Relaxed structures: amorphous C46Si22H18N14 at 2.382 g/cm³

A learned potential made each cell by melting and quenching, and DFT then relaxed it at 0 K.

A cell of the glass, at a fixed density (C52H20N16Si25), relaxed in r2SCAN+rVV10:
113
Lattice="10.3076 0 0 0 10.3076 0 0 0 10.3076" pbc="T T T"
Si 2.384 7.477 0.075
C 3.713 3.311 0.217
H 4.887 7.693 0.265
C 6.988 8.081 0.388
C 7.892 7.1 0.611
C 5.595 4.854 0.664
H 9.827 2.979 0.799
C 8.858 4.887 0.757
Si 5.139 10.267 0.753
C 6.934 0.419 0.888
C 0.675 7.186 0.854
C 5.571 8.302 0.87
H 2.05 1.595 1.083
C 8.897 3.479 1.09
C 4.483 4.111 1.158
C 7.452 1.537 1.304
N 1.462 4.449 1.289
C 7.82 5.835 1.433
C 7.945 2.673 1.54
Si 0.169 5.518 1.522
C 6.449 5.266 1.657
H 2.843 6.388 2.101
C 3.005 7.485 2.083
C 0.659 8.023 2.077
C 2.022 1.659 2.167
C 4.236 0.375 2.295
C 5.43 7.985 2.313
H 1.019 1.394 2.525
Si 2.245 3.508 2.528
C 4.06 4.082 2.53
H 10.019 8.372 2.473
C 3.075 0.841 2.79
C 1.817 8.095 2.776
C 8.336 6.068 2.931
C 4.269 7.678 2.904
H 6.312 8.156 2.931
C 6.189 5.033 3.054
N 9.726 5.628 3.066
H 8.269 7.151 3.142
H 4.853 10.236 3.081
H 7.678 0.254 3.163
C 4.949 4.488 3.54
H 0.29 0.093 3.629
C 7.353 5.311 3.779
H 2.925 0.675 3.854
H 8.511 1.621 3.892
N 1.348 3.947 3.956
C 7.989 0.689 4.118
C 1.827 8.291 4.21
C 4.153 7.536 4.388
C 10.149 9.775 4.391
Si 0.058 4.996 4.5
H 7.082 0.909 4.68
C 0.552 8.645 4.844
C 8.854 10.003 4.783
H 6.146 6.952 4.943
C 2.87 7.857 4.988
N 3.595 2.547 5.194
H 3.081 5.257 5.195
C 5.141 7.159 5.289
Si 2.009 3.309 5.382
Si 4.769 3.927 5.376
N 9.199 3.991 5.361
Si 7.64 4.73 5.433
C 0.512 6.321 5.724
C 10.233 7.679 5.664
N 6.402 3.554 5.82
H 7.218 9.199 5.894
C 8.315 9.223 5.878
N 0.78 2.241 6.047
C 2.616 4.929 6.159
C 8.985 7.967 6.241
C 1.782 6.206 6.497
C 2.691 7.526 6.454
Si 3.861 1.543 6.579
Si 9.578 2.936 6.63
N 5.484 1.026 6.818
N 8.267 1.808 6.885
N 2.695 0.307 6.975
Si 4.468 7.154 7.036
Si 6.631 2.38 7.072
C 3.78 4.478 7.119
Si 1.294 1.239 7.332
Si 8.532 6.486 7.26
Si 8.61 0.199 7.368
Si 2.868 9 7.675
C 3.385 2.994 7.79
N 4.618 8.729 7.841
N 0.002 0.24 7.879
Si 5.568 10.151 8.129
C 2.008 2.812 8.16
C 4.207 5.594 8.18
Si 1.302 5.794 8.225
C 7.364 5.657 8.367
N 7.306 10.022 8.428
C 9.924 3.503 8.454
C 1.116 3.868 8.564
C 9.92 6.399 8.606
C 6.145 3.06 8.724
H 9.693 2.584 9.014
Si 5.828 4.913 9.036
Si 8.887 4.943 9.15
N 1.983 8.857 9.216
Si 4.522 2.362 9.275
C 2.879 5.992 9.266
Si 0.562 9.891 9.41
N 4.713 0.602 9.473
H 6.88 2.781 9.495
N 9.44 9.176 9.967
Si 7.78 9.582 10.048
Si 2.337 4.348 10.107
Si 9.546 7.459 10.068
H 0.921 0.753 10.23

A cell of the glass, at a fixed density (C52H20N16Si25), relaxed in r2SCAN+rVV10:
113
Lattice="10.3076 0 0 0 10.3076 0 0 0 10.3076" pbc="T T T"
Si 4.461 0.529 0.066
H 9.837 0.013 0.27
C 6.908 0.199 0.315
H 1.291 0.275 0.305
H 0.748 6.844 0.271
C 0.508 9.826 0.304
H 6.393 4.684 0.539
C 7.562 1.401 0.648
C 0.902 3.578 0.75
N 3.978 4.884 0.674
C 9.819 3.171 0.825
C 10.121 6.677 0.82
N 4.074 7.651 1.074
Si 7.734 7.975 1.078
Si 3.738 3.251 1.159
C 6.822 9.52 1.295
C 1.917 2.999 1.505
H 10.296 5.846 1.508
C 0.562 8.94 1.487
C 9.732 7.989 1.681
N 4.189 0.255 1.764
C 9.554 2.145 1.801
Si 4.376 6.125 1.862
C 8.189 1.6 1.982
Si 3.515 8.982 2.061
H 7.617 2.435 2.447
C 1.654 8.828 2.35
C 7.28 6.866 2.476
C 1.558 2.122 2.59
C 0.189 1.758 2.698
N 4.601 2.861 2.704
H 2.183 5.779 2.696
C 6.124 6.078 2.663
C 7.036 9.87 2.736
C 8.028 0.493 3.014
C 9.53 7.631 3.081
Si 4.115 1.276 3.235
C 3.132 5.872 3.247
C 8.35 6.853 3.397
C 2.289 1.491 3.602
C 1.474 8.225 3.636
N 4.228 8.52 3.575
C 6.226 5.144 3.706
C 10.242 1.003 3.894
H 7.161 2.442 4.028
Si 5.709 9.325 3.971
H 2.454 3.94 4.064
C 0.168 7.908 4.053
C 8.941 0.562 4.179
Si 4.857 3.971 4.181
C 3.153 4.742 4.326
Si 3.057 7.454 4.284
N 5.066 0.566 4.509
C 7.391 5.013 4.512
C 8.396 5.982 4.499
C 1.327 0.888 4.597
H 1.554 10.119 4.722
H 0.104 5.594 5.049
H 6.306 8.602 5.146
Si 7.318 3.3 5.201
C 9.981 7.698 5.441
H 8.948 8.153 5.41
C 9.553 6.154 5.465
C 2.806 5.287 5.669
C 2.93 6.626 5.926
Si 8.638 0.814 5.996
C 5.566 3.49 5.98
H 3.76 2.372 6.094
H 0.037 3.337 6.098
Si 5.274 0.627 6.236
C 8.528 2.598 6.29
Si 1.184 1.417 6.479
H 6.308 6.206 6.514
N 0.935 3.109 6.556
N 10.16 0.313 6.741
C 4.707 2.361 6.679
C 7.05 0.33 6.836
Si 7.418 8.729 6.915
Si 0.097 8.911 6.947
Si 1.877 4.421 7.082
Si 6.324 4.853 7.119
N 4.491 9.682 7.212
Si 9.515 5.718 7.284
C 8.27 2.959 7.608
Si 2.163 7.026 7.56
N 1.716 8.702 7.577
N 2.425 1.186 7.703
N 0.927 5.756 7.672
C 8.271 4.398 7.927
C 8.968 8.513 8.009
Si 2.943 9.881 7.976
H 7.647 6.809 8.091
C 7.019 0.885 8.232
Si 3.628 2.424 8.282
C 8.725 7.047 8.256
Si 5.67 8.855 8.348
N 2.957 4 8.367
C 7.732 2.029 8.596
C 5.69 4.926 8.834
N 3.225 6.722 8.905
H 8.912 9.153 8.898
C 6.319 0.09 9.285
Si 3.909 5.154 9.264
C 8.127 4.629 9.486
Si 4.066 7.988 9.724
H 0.591 9.252 9.681
N 3.389 9.631 9.657
C 6.64 4.729 9.785
N 4.09 2.158 9.998
C 7.893 2.315 9.998
Si 8.67 6.416 9.957
C 8.719 3.472 10.285
H 1.168 4.288 10.277

A cell of the glass, at a fixed density (C52H21N15Si25), relaxed in r2SCAN+rVV10:
113
Lattice="10.2791 0 0 0 10.2791 0 0 0 10.2791" pbc="T T T"
Si 7.016 2.861 0.107
C 4.296 3.593 0.065
N 10.023 6.856 0.1
H 3.411 7.81 0.106
N 10.012 4.112 0.37
C 3.825 1.337 0.586
N 7.29 4.452 0.841
C 3.431 2.789 0.892
H 2.314 6.634 0.881
C 5.523 9.056 0.894
Si 8.787 7.435 1.122
N 9.796 1.322 1.17
N 7.113 1.768 1.443
Si 0.075 10.004 1.359
C 3.757 0.374 1.623
Si 8.837 4.556 1.676
H 4.138 5.293 1.825
C 4.742 9.597 1.843
N 9.042 8.953 1.891
H 6.248 1.615 1.955
C 2.573 3.119 1.994
H 2 8.881 2.202
Si 8.589 1.77 2.308
C 3.269 5.489 2.447
N 8.939 6.183 2.365
H 3.284 7.622 2.369
C 2.335 4.503 2.606
C 1.521 9.799 2.589
C 2.691 0.617 2.651
C 2.143 2.039 2.8
N 9.039 3.333 2.841
C 3.329 6.834 3.14
Si 8.488 9.264 3.508
H 3.203 0.419 3.616
N 8.623 0.69 3.622
C 1.279 4.781 3.587
Si 5.319 8.732 3.604
C 4.709 6.943 3.809
C 1.338 2.185 3.941
Si 9.666 6.473 3.944
Si 0.032 3.501 4.053
H 7.087 6.178 4.102
C 2.301 7.057 4.23
N 6.973 8.775 4.177
C 1.319 6.016 4.371
Si 1.059 9.243 4.384
H 8.249 1.104 4.468
C 9.698 8.309 4.569
C 4.865 5.927 4.715
H 3.978 5.298 4.789
H 3.967 3.446 4.901
C 8.656 5.348 5.093
C 7.291 6.031 5.18
C 2.428 8.214 5.154
Si 1.799 1.261 5.408
C 9.082 4.052 5.427
H 0.97 5.869 5.408
Si 4.017 9.31 5.399
C 4.74 3.115 5.592
C 5.91 5.451 5.655
Si 7.324 7.89 5.705
C 5.833 3.957 5.899
C 9.138 8.369 6.034
C 3.507 0.787 6.129
H 8.019 1.008 6.075
C 4.565 1.858 6.219
C 8.293 3.15 6.195
H 9.174 9.429 6.348
C 6.914 3.262 6.538
C 8.611 1.721 6.678
N 1.209 2.241 6.729
H 9.424 6.441 6.767
Si 10.274 0.994 6.896
Si 2.356 7.967 7.031
C 9.607 7.451 7.191
C 5.388 1.547 7.324
C 6.58 2.197 7.424
H 0.998 5.046 7.36
Si 5.249 6.423 7.425
C 6.503 7.855 7.389
N 3.531 6.747 7.512
C 3.332 0.563 7.699
C 0.772 7.27 7.837
C 7.823 1.596 8.05
Si 2.288 2.212 8.091
C 2.51 9.615 8.088
H 2.996 3.484 8.177
C 1.032 5.702 8.241
H 8.509 9.828 8.193
C 4.786 0.604 8.345
Si 8.09 7.232 8.381
Si 6.108 9.401 8.49
C 7.69 0.162 8.586
H 8.474 3.491 8.633
N 8.331 5.53 8.733
Si 0.941 0.121 8.792
Si 2.837 5.902 8.907
C 5.395 5.41 8.996
H 2.997 9.217 8.991
C 8.402 2.517 9.133
N 1.194 1.774 9.376
Si 9.921 5.381 9.465
C 4.259 4.823 9.566
H 7.889 0.193 9.665
C 4.728 1.371 9.72
Si 0.919 7.823 9.668
C 5.276 2.674 9.759
Si 6.982 5.571 9.856
Si 10.028 2.42 10.128
N 0.453 9.42 10.067
C 2.538 7.173 10.236
C 7.318 7.465 10.172
C 6.243 8.517 10.225

A cell of the glass, at a fixed density (C51H20N16Si24), relaxed in r2SCAN+rVV10:
111
Lattice="10.2192 0 0 0 10.2192 0 0 0 10.2192" pbc="T T T"
C 2.658 0.697 0.088
C 2.023 3.177 0.137
N 5.738 0.468 0.332
C 1.17 4.477 0.3
C 1.703 1.888 0.412
H 4.834 6.728 0.434
Si 7.667 5.327 0.526
Si 2.279 9.05 0.622
C 6.857 3.657 0.701
Si 10.106 2.158 0.797
C 0.444 8.511 0.755
H 7.551 8.124 1.017
C 8.961 0.698 1.123
Si 4.204 0.444 1.249
Si 7.071 1.016 1.32
C 6.994 2.797 1.724
N 3.588 9.059 1.762
H 6.154 6.247 1.974
Si 0.892 4.668 2.117
C 7.247 6.302 2.136
C 7.669 7.768 2.061
N 10.083 3.227 2.24
Si 9.746 7.766 2.218
H 7.5 3.118 2.629
N 0 6.15 2.686
C 7.116 10.143 2.831
Si 8.954 0.211 2.905
C 4.443 1.268 2.921
H 4.664 2.34 2.856
H 2.425 6.679 2.873
C 6.875 8.752 2.856
Si 4.094 8.127 3.111
H 3.457 1.177 3.397
C 2.246 4.308 3.375
N 9.874 9.052 3.42
C 7.506 5.745 3.531
C 3.296 6.536 3.535
H 7.133 4.721 3.616
C 5.723 8.631 3.805
Si 10.063 2.721 3.898
C 3.276 5.115 3.899
Si 5.761 0.441 3.984
N 8.896 1.49 4.019
Si 9.272 5.758 4.126
C 2.279 3.096 4.187
H 6.891 6.31 4.236
C 1.418 2.036 4.487
C 3.079 7.749 4.6
H 2.024 8.002 4.645
N 9.559 4.178 4.805
C 4.047 4.378 4.943
C 3.341 3.163 5.137
C 6.001 8.088 5.134
Si 9.869 8.754 5.13
N 9.621 6.995 5.33
N 6.421 1.259 5.385
H 5.478 5.857 5.411
H 7.054 8.038 5.38
Si 8.175 1.14 5.506
C 5.241 4.815 5.589
C 1.982 1.371 5.723
N 8.551 9.706 5.848
C 3.689 7.758 5.954
C 3.161 2.111 6.08
C 5.128 7.892 6.148
H 1.609 4.559 6.165
C 1.015 9.186 6.302
Si 9.018 3.995 6.435
C 6.135 4.106 6.367
C 1.581 0.228 6.565
Si 5.888 2.295 6.718
N 8.838 2.273 6.694
C 7.35 4.758 7.001
Si 10.142 6.726 6.975
C 2.906 7.732 7.077
C 4.129 1.951 7.208
C 1.421 4.635 7.243
C 1.395 7.921 7.213
H 4.068 10.044 7.262
H 3.321 4.549 7.39
C 5.767 7.764 7.5
Si 8.226 9.234 7.468
C 0.027 4.893 7.627
Si 7.187 6.494 7.807
C 1.745 0.483 8.021
C 4.109 0.635 8.005
H 3.941 2.744 7.96
H 7.424 4.263 8.003
N 2.491 4.598 7.984
C 8.794 7.535 7.959
C 6.504 9.049 8.104
N 6.739 1.744 8.186
Si 8.493 1.81 8.353
C 3.502 7.751 8.412
H 0.777 0.523 8.503
N 8.929 0.139 8.625
C 4.83 7.445 8.603
C 1.278 7.945 8.733
Si 5.764 0.411 8.794
C 2.833 0.604 8.781
H 6.86 8.645 9.073
N 9.096 7.831 9.391
C 2.528 7.957 9.384
N 9.344 2.79 9.508
Si 9.787 4.509 9.518
C 6.653 6.251 9.541
C 0.229 7.903 9.627
C 5.407 6.8 9.732
Si 2.951 4.71 9.822
H 6.401 3.28 10
Si 9.32 9.611 10.122

A cell of the glass, at a fixed density (C52H20N16Si25), relaxed in r2SCAN+rVV10:
113
Lattice="10.3076 0 0 0 10.3076 0 0 0 10.3076" pbc="T T T"
C 10.243 0.139 0.155
N 1.883 2.614 0.233
C 7.045 5.658 0.297
C 5.367 7.381 0.401
H 6.137 8.145 0.469
C 2.623 5.994 0.79
C 5.364 3.031 0.949
C 9.205 4.451 0.949
C 5.789 6.061 0.957
Si 1.251 1.198 1.115
N 7.837 1.971 1.097
Si 2.499 4.028 1.124
C 1.333 6.697 1.113
H 2.951 9.834 1.087
C 7.999 5.041 1.251
Si 9.074 0.877 1.456
C 4.292 3.813 1.603
C 4.763 5.256 1.733
C 2.489 0.082 1.92
C 3.567 6.098 1.909
H 7.469 9.611 1.866
N 0.001 1.827 2.192
Si 6.764 2.832 2.155
Si 10.16 3.524 2.216
N 8.333 9.887 2.326
H 4.174 1.324 2.42
C 1.041 7.209 2.362
H 1.845 9.652 2.412
C 5.954 5.664 2.502
H 0.075 7.678 2.513
C 7.25 4.749 2.592
H 4.229 3.479 2.657
C 1.497 4.055 2.726
H 7.427 7.613 2.761
C 3.624 0.5 2.886
H 4.313 9.95 2.916
C 3.344 6.821 3.044
H 1.572 5.042 3.165
C 2.066 7.4 3.334
H 1.862 3.298 3.429
C 5.71 6.732 3.455
H 5.946 1.122 3.551
N 6.52 1.96 3.619
C 6.824 7.574 3.685
C 8.054 4.905 3.921
C 4.473 7.156 3.87
Si 8.317 9.559 4.038
C 3.331 0.878 4.326
C 1.96 8.279 4.423
C 6.672 8.83 4.449
N 9.198 8.135 4.461
H 3.368 1.946 4.554
N 8.878 0.705 4.744
C 8.38 3.814 4.74
Si 7.726 1.992 4.838
Si 8.153 6.726 4.813
C 4.379 8.24 4.81
H 1.112 5.299 5.039
C 3.143 8.856 5.013
Si 0.365 8.479 5.313
C 5.597 8.86 5.31
C 3.176 0.028 5.369
H 2.461 4.184 5.4
C 1.641 4.764 5.835
Si 10.129 0.39 5.955
C 8.928 4.058 6.108
H 9.068 5.131 6.269
C 0.765 1.822 6.525
N 7.168 1.83 6.471
N 7.546 6.66 6.513
Si 0.37 3.555 6.632
C 0.133 7.232 6.59
C 5.724 9.277 6.767
C 2.08 5.726 6.874
H 6.693 8.823 7.022
Si 3.196 0.652 7.16
Si 6.118 0.717 7.33
Si 7.629 3.308 7.255
C 1.307 6.753 7.277
N 6.098 4.148 7.445
N 4.63 1.591 7.532
N 4.782 6.509 7.456
Si 8.902 7.313 7.487
Si 6.37 5.879 7.605
C 9.449 10.235 7.674
C 1.651 1.477 7.767
Si 4.513 8.209 7.947
H 8.949 0.857 7.981
C 3.023 9.289 8.045
Si 3.417 5.562 8.079
C 8.695 9.06 8.187
Si 4.888 3.131 8.304
N 0.535 3.929 8.402
N 3.382 3.879 8.47
Si 0.66 0.154 8.712
N 1.848 9.106 8.715
Si 1.898 2.984 8.835
N 8.32 3.143 8.827
C 8.805 6.228 9.035
Si 1.639 7.341 8.961
C 6.859 0.426 9.058
C 7.604 9.411 9.149
Si 9.484 4.418 9.333
C 7.335 6.027 9.291
H 6.911 8.573 9.259
H 5.949 0.294 9.674
C 3.204 6.575 9.699
Si 7.338 2.093 9.783
C 4.382 7.499 9.789
C 5.655 2.82 9.953
C 9.52 7.156 10.006
Si 9.136 8.924 10.183
C 0.532 6.717 10.259

A cell of the glass, at a fixed density (C52H20N16Si25), relaxed in r2SCAN+rVV10:
113
Lattice="10.3076 0 0 0 10.3076 0 0 0 10.3076" pbc="T T T"
H 9.766 0.155 0.064
C 9.715 5.507 0.45
C 7.102 5.651 0.438
C 4.805 0.831 0.476
C 8.41 5.7 0.602
C 4.721 6.512 0.65
C 9.371 9.699 0.765
C 3.792 5.488 0.936
N 7.052 2.907 1.029
Si 6.307 10.063 1.008
Si 8.565 1.957 1.104
N 1.675 1.178 1.179
C 6.124 6.57 1.173
H 6.511 7.593 1.186
Si 1.049 9.516 1.222
C 1.437 4.042 1.425
C 8.189 0.111 1.486
C 0.381 5.161 1.528
Si 3.509 1.345 1.695
Si 0.879 2.484 2.284
Si 3.108 4.502 2.354
N 9.49 2.47 2.473
Si 6.14 3.449 2.468
C 2.453 9.156 2.47
C 4.224 2.921 2.671
C 3.436 10.059 2.689
Si 6.199 5.767 2.842
C 5.913 9.914 2.821
H 8.534 5.236 2.908
H 2.55 8.151 2.899
Si 0.752 6.012 2.983
Si 7.714 9.991 3.293
C 4.712 10.113 3.428
C 9.969 7.349 3.543
C 7.934 5.856 3.597
N 2.239 5.38 3.683
H 5.163 6.346 3.749
C 8.623 7.17 3.743
H 0.054 8.347 3.757
H 1.721 0.911 3.906
N 7.149 3.156 3.88
C 1.39 1.953 4.02
Si 8.707 2.389 4.034
H 6.731 7.992 4.222
C 7.78 8.307 4.252
N 8.512 0.73 4.44
H 0.438 1.811 4.536
Si 4.135 2.396 4.495
C 4.592 0.559 4.703
C 2.336 2.676 4.947
Si 7.773 4.485 4.883
N 9.249 3.589 5.228
Si 2.324 4.578 5.238
H 5.535 0.594 5.273
H 3.815 0.139 5.351
H 4.653 5.452 5.464
H 10.093 7.478 5.737
C 8.118 8.576 5.751
H 5.267 8.91 5.793
H 2.876 7.734 5.866
Si 8.885 0.076 5.996
C 4.006 4.766 6.018
C 4.605 3.326 6.08
H 0.718 9.352 6.168
C 2.532 2.064 6.311
N 6.946 4.701 6.332
N 1.051 5.115 6.309
C 9.183 7.699 6.271
N 0.283 10.26 6.292
Si 10.138 3.951 6.715
C 5.703 8.695 6.761
C 3.665 2.49 6.934
H 7.164 5.493 6.928
C 2.615 7.548 6.909
C 7.058 8.468 6.852
H 3.954 5.174 7.036
Si 1.186 1.139 7.143
C 6.818 1.496 7.123
Si 6.193 3.281 7.057
N 8.253 1.093 7.227
N 0.186 2.464 7.489
Si 1.303 6.391 7.47
C 8.972 7.402 7.563
C 3.496 7.885 7.904
C 4.868 8.424 7.881
C 7.785 8.015 8.021
Si 9.041 2.122 8.425
C 9.437 4.596 8.395
C 10.041 7.008 8.441
Si 6.351 0.645 8.645
N 1.611 0.659 8.728
Si 4.062 2.6 8.726
N 5.531 3.642 8.74
C 8.35 3.824 8.753
H 2.084 10.101 8.956
C 1.45 5.777 9.237
C 5.393 8.329 9.164
C 10.161 5.635 9.272
C 3.275 7.461 9.282
C 7.788 8.578 9.312
C 4.799 1.137 9.475
H 7.502 1.323 9.486
N 2.634 3.041 9.587
C 10.134 7.986 9.557
C 6.511 9.217 9.622
C 1.943 7.128 9.748
Si 1.288 1.892 9.886
Si 6.861 3.965 9.901
C 4.477 7.484 9.944
N 9.787 2.017 10.05
C 9.025 8.665 10.029
C 1.088 8.136 10.197
Si 2.416 4.602 10.266
